Relaxed surfaces of HfSc4N4 (I4/m)

Miller indices refer to the conventional cell with roughly a = 7.1 Å, c = 4.5 Å. A slab's termination, or an adsorbate's site, needn't be the most stable one. Unless it was free, the lattice is the bulk crystal's, which may come from another functional.

A (001) slab (4 Hf, 16 N and 16 Sc atoms), relaxed in RPBE:
36
Lattice="7.2333 0 0 0 7.2333 0 0 0 21.8281" pbc="T T F"
Hf 0 0 7.489
N 5.124 0.704 7.484
N 0.704 2.109 7.484
N 6.529 5.124 7.484
N 2.109 6.529 7.484
Sc 2.815 1.339 7.573
Sc 5.895 2.815 7.573
Sc 1.339 4.418 7.573
Sc 4.418 5.895 7.573
N 2.9 1.464 9.743
N 5.77 2.9 9.743
Hf 3.617 3.617 9.732
N 1.464 4.334 9.743
N 4.334 5.77 9.743
Sc 4.983 0.778 9.797
Sc 0.778 2.251 9.797
Sc 6.455 4.983 9.797
Sc 2.251 6.455 9.797
Sc 2.839 1.366 12.031
Sc 5.867 2.839 12.031
Sc 1.366 4.395 12.031
Sc 4.395 5.867 12.031
Hf 0 0 12.096
N 5.08 0.717 12.086
N 0.717 2.153 12.086
N 6.516 5.08 12.086
N 2.153 6.516 12.086
Sc 4.955 0.802 14.255
N 2.912 1.508 14.344
Sc 0.802 2.278 14.255
N 5.726 2.912 14.344
Hf 3.617 3.617 14.339
N 1.508 4.321 14.344
Sc 6.432 4.955 14.255
N 4.321 5.726 14.344
Sc 2.278 6.432 14.255

A (001) slab with H added as an adsorbate (1 H, 4 Hf, 16 N and 16 Sc atoms), relaxed in RPBE with the first 18 atoms held:
37
Lattice="7.2333 0 0 0 7.2333 0 0 0 21.8281" pbc="T T F"
Hf 0 0 6.239
N 5.124 0.704 6.234
N 0.704 2.109 6.234
N 6.529 5.124 6.234
N 2.109 6.529 6.234
Sc 2.815 1.339 6.323
Sc 5.895 2.815 6.323
Sc 1.339 4.418 6.323
Sc 4.418 5.895 6.323
Sc 4.983 0.778 8.547
N 2.9 1.464 8.493
Sc 0.778 2.251 8.547
N 5.77 2.9 8.493
Hf 3.617 3.617 8.482
N 1.464 4.334 8.493
Sc 6.455 4.983 8.547
N 4.334 5.77 8.493
Sc 2.251 6.455 8.547
Hf 0 0 10.792
N 5.076 0.717 10.826
Sc 2.838 1.368 10.773
N 0.717 2.157 10.826
Sc 5.865 2.838 10.773
Sc 1.368 4.395 10.773
N 6.516 5.076 10.826
Sc 4.395 5.865 10.773
N 2.157 6.516 10.826
H 0 0 12.893
Sc 4.932 0.807 12.992
Sc 0.807 2.302 12.992
Sc 6.426 4.932 12.992
Sc 2.302 6.426 12.992
N 2.898 1.499 13.097
N 5.734 2.898 13.097
Hf 3.617 3.617 13.07
N 1.499 4.335 13.097
N 4.335 5.734 13.097
